Relaxed surfaces of Zr3Ga3Al (Cmcm)

Miller indices refer to the conventional cell with roughly a = 3.8 Å, b = 34.7 Å, c = 4.0 Å. A slab's termination, or an adsorbate's site, needn't be the most stable one. Unless it was free, the lattice is the bulk crystal's, which may come from another functional.

A (131) slab (8 Al, 24 Ga and 24 Zr atoms), relaxed in r2SCAN:
56
Lattice="5.5291 0 0 -1.1765 17.8387 0 0 0 25.7683" pbc="T T F"
Ga 2.184 7.437 7.909
Al 2.433 9.89 8.188
Ga 0.865 2.49 8.351
Zr -0.376 8.366 8.409
Ga 3.895 15.109 8.454
Zr 3.713 3.117 8.674
Ga 3.842 5.909 8.941
Zr 1.223 15.687 8.91
Ga 2.388 0.642 9.197
Zr 1.058 5.21 9.151
Zr 4.007 17.799 9.298
Zr 2.576 12.689 9.362
Ga -0.185 13.249 9.432
Al 0.957 10.322 10.252
Al 3.837 10.154 10.379
Ga -0.447 7.332 10.914
Zr 2.324 7.702 10.892
Ga 3.662 1.899 11.102
Zr 0.913 2.543 11.212
Ga 1.097 14.467 11.342
Zr 3.832 15.096 11.367
Zr 3.695 4.696 11.603
Zr 1.069 17.247 11.848
Ga 0.941 5.285 11.897
Ga 3.838 17.821 12.048
Zr -0.404 12.132 12.061
Ga 2.37 12.309 12.161
Al 0.948 9.541 12.804
Al 3.679 9.58 12.964
Ga 2.257 6.812 13.607
Ga 0.789 1.3 13.72
Zr 5.031 6.989 13.708
Zr 3.558 1.874 13.92
Ga 3.686 13.836 13.872
Zr 0.932 14.425 14.166
Zr 0.795 4.024 14.401
Ga 3.53 4.654 14.427
Zr 3.714 16.578 14.556
Ga 0.965 17.222 14.666
Zr 2.303 11.419 14.876
Ga -0.455 11.789 14.854
Al 0.79 8.967 15.389
Al 3.67 8.799 15.516
Ga 4.812 5.872 16.336
Zr 2.051 6.432 16.406
Zr 0.62 1.322 16.47
Ga 3.416 0.64 16.571
Zr 3.569 13.911 16.617
Ga 0.785 13.212 16.828
Zr 3.404 3.434 16.858
Zr 0.914 16.004 17.095
Ga 0.732 4.011 17.314
Zr -0.526 10.755 17.36
Ga 3.762 16.631 17.417
Al 2.194 9.231 17.58
Ga 2.443 11.684 17.859
